Relaxed crystal structures

Mo2AlC (P63/mmc), relaxed in r2SCAN:
{"group": "P6_3/mmc", "cell": {"a": 3.011, "c": 13.454}, "sites": [["Mo", "4f", "1/3", "2/3", 0.5893], ["Al", "2c", "1/3", "2/3", 0.25], ["C", "2a", 0, 0, 0]]}

AlV3S6 (P-1), relaxed in r2SCAN:
{"group": "P-1", "cell": {"a": 5.905, "b": 5.979, "c": 6.53, "alpha": 63.66, "beta": 66.13, "gamma": 62.2}, "sites": [["Al", "1a", 0, 0, 0], ["V", "1h", 0.5, 0.5, 0.5], ["V", "2i", 0.2063, 0.1804, 0.4682], ["S", "2i", 0.0955, 0.406, 0.7404], ["S", "2i", 0.2206, 0.9097, 0.2719], ["S", "2i", 0.4009, 0.7551, 0.7559]]}

AlTi3S6 (P-1), relaxed in r2SCAN:
{"group": "P-1", "cell": {"a": 5.957, "b": 5.991, "c": 6.685, "alpha": 64.65, "beta": 63.93, "gamma": 60.26}, "sites": [["Al", "1a", 0, 0, 0], ["Ti", "1h", 0.5, 0.5, 0.5], ["Ti", "2i", 0.1605, 0.1999, 0.4788], ["S", "2i", 0.0868, 0.4041, 0.7608], ["S", "2i", 0.2394, 0.9102, 0.2551], ["S", "2i", 0.4044, 0.7637, 0.7474]]}

NiAlS2 (I212121), relaxed in r2SCAN:
{"group": "I2_12_12_1", "cell": {"a": 5.114, "b": 5.395, "c": 10.299}, "sites": [["Ni", "4c", 0, 0.25, 0.112], ["Al", "4c", 0, 0.25, 0.6289], ["S", "4a", 0.7606, 0, 0.25], ["S", "4b", 0.25, 0.9901, 0]]}

NiAlSi2P4 (I-42m), relaxed in r2SCAN:
{"group": "I-42m", "cell": {"a": 5.126, "c": 10.923}, "sites": [["Ni", "2a", 0, 0, 0], ["Al", "2b", 0, 0, 0.5], ["Si", "4d", 0, 0.5, 0.25], ["P", "8i", 0.2346, 0.2346, 0.1244]]}

CuAl2S4 (Fd-3m), relaxed in r2SCAN:
{"group": "Fd-3m", "origin": 2, "cell": {"a": 9.901}, "sites": [["Cu", "8a", 0.125, 0.125, 0.125], ["Al", "16d", 0.5, 0.5, 0.5], ["S", "32e", 0.2573, 0.2573, 0.2573]]}

Zn3Ni2Al3S8 (P-4), relaxed in r2SCAN:
{"group": "P-4", "cell": {"a": 5.326, "c": 10.399}, "sites": [["Ni", "2g", 0, 0.5, 0.2577], ["Al", "2g", 0, 0.5, 0.7545], ["Al", "1d", 0.5, 0.5, 0.5], ["Zn", "1a", 0, 0, 0], ["Zn", "1b", 0, 0, 0.5], ["Zn", "1c", 0.5, 0.5, 0], ["S", "4h", 0.2455, 0.2525, 0.133], ["S", "4h", 0.2559, 0.7464, 0.3719]]}

NiAl5Si2P8 (I-4m2), relaxed in PBEsol:
{"group": "I-4m2", "cell": {"a": 7.616, "c": 10.542}, "sites": [["Ni", "2a", 0, 0, 0], ["Al", "2b", 0, 0, 0.5], ["Si", "4f", 0, 0.5, 0.9929], ["Al", "8h", 0.2578, 0.7578, 0.25], ["P", "8i", 0.2411, 0, 0.1111], ["P", "8i", 0.2576, 0, 0.6238]]}

Co2TiAl (Fm-3m), relaxed in PBEsol:
{"group": "Fm-3m", "cell": {"a": 5.762}, "sites": [["Al", "4a", 0, 0, 0], ["Ti", "4b", 0.5, 0.5, 0.5], ["Co", "8c", 0.25, 0.25, 0.25]]}

Ni4AlS4 (P-43m), relaxed in r2SCAN:
{"group": "P-43m", "cell": {"a": 5.211}, "sites": [["Al", "1a", 0, 0, 0], ["Ni", "1b", 0.5, 0.5, 0.5], ["Ni", "3c", 0, 0.5, 0.5], ["S", "4e", 0.2489, 0.2489, 0.2489]]}

Co2AlS4 (Fd-3m), relaxed in PBEsol:
{"group": "Fd-3m", "origin": 2, "cell": {"a": 9.483}, "sites": [["Al", "8a", 0.125, 0.125, 0.125], ["Co", "16d", 0.5, 0.5, 0.5], ["S", "32e", 0.2642, 0.2642, 0.2642]]}

Na2MnAlH6 (Fm-3m), relaxed in r2SCAN:
{"group": "Fm-3m", "cell": {"a": 6.958}, "sites": [["Mn", "4a", 0, 0, 0], ["Al", "4b", 0.5, 0.5, 0.5], ["Na", "8c", 0.25, 0.25, 0.25], ["H", "24e", 0.249, 0, 0]]}

Li2MnAlH6 (Fm-3m), relaxed in r2SCAN:
{"group": "Fm-3m", "cell": {"a": 6.661}, "sites": [["Mn", "4a", 0, 0, 0], ["Al", "4b", 0.5, 0.5, 0.5], ["Li", "8c", 0.25, 0.25, 0.25], ["H", "24e", 0.2466, 0, 0]]}

NaFe2Al2H12 (P-4m2), relaxed in r2SCAN:
{"group": "P-4m2", "cell": {"a": 4.724, "c": 6.781}, "sites": [["Na", "1a", 0, 0, 0], ["Fe", "2g", 0, 0.5, 0.2482], ["Al", "2g", 0, 0.5, 0.7323], ["H", "2g", 0, 0.5, 0.0028], ["H", "2g", 0, 0.5, 0.4868], ["H", "8l", 0.234, 0.2499, 0.2475]]}

Na2Fe3Al3H18 (C2), relaxed in r2SCAN:
{"group": "C2", "cell": {"a": 11.001, "b": 7.429, "c": 6.619, "beta": 118.14}, "sites": [["Na", "4c", 0.163, 0, 0.8337], ["Fe", "2a", 0, 0.3335, 0], ["Fe", "4c", 0.1618, 0.8409, 0.3195], ["Al", "2a", 0, 0.6503, 0], ["Al", "4c", 0.1667, 0.1764, 0.3339], ["H", "4c", 0.0026, 0.8068, 0.2133], ["H", "4c", 0.0103, 0.4707, 0.8293], ["H", "4c", 0.0145, 0.1929, 0.8361], ["H", "4c", 0.1382, 0.9852, 0.4733], ["H", "4c", 0.1523, 0.7005, 0.4889], ["H", "4c", 0.1621, 0.3325, 0.1239], ["H", "4c", 0.1773, 0.3382, 0.5396], ["H", "4c", 0.1826, 0.6983, 0.164], ["H", "4c", 0.2027, 0.9902, 0.1937]]}

Co2ZnAl (Fm-3m), relaxed in PBEsol:
{"group": "Fm-3m", "cell": {"a": 5.649}, "sites": [["Al", "4a", 0, 0, 0], ["Zn", "4b", 0.5, 0.5, 0.5], ["Co", "8c", 0.25, 0.25, 0.25]]}

Fe4GaAl3 (Im-3m), relaxed in PBEsol:
{"group": "Im-3m", "cell": {"a": 5.692}, "sites": [["Ga", "2a", 0, 0, 0], ["Al", "6b", 0, 0.5, 0.5], ["Fe", "8c", 0.25, 0.25, 0.25]]}

Fe2GaAl (I4/mmm), relaxed in r2SCAN:
{"group": "I4/mmm", "cell": {"a": 4.397, "c": 5.322}, "sites": [["Fe", "4d", 0, 0.5, 0.25], ["Ga", "2a", 0, 0, 0], ["Al", "2b", 0, 0, 0.5]]}

Fe2PdAl3 (Pmmm), relaxed in r2SCAN:
{"group": "Pmmm", "cell": {"a": 2.951, "b": 3.164, "c": 8.399}, "sites": [["Fe", "2q", 0, 0, 0.3507], ["Pd", "1a", 0, 0, 0], ["Al", "1h", 0.5, 0.5, 0.5], ["Al", "2t", 0.5, 0.5, 0.181]]}
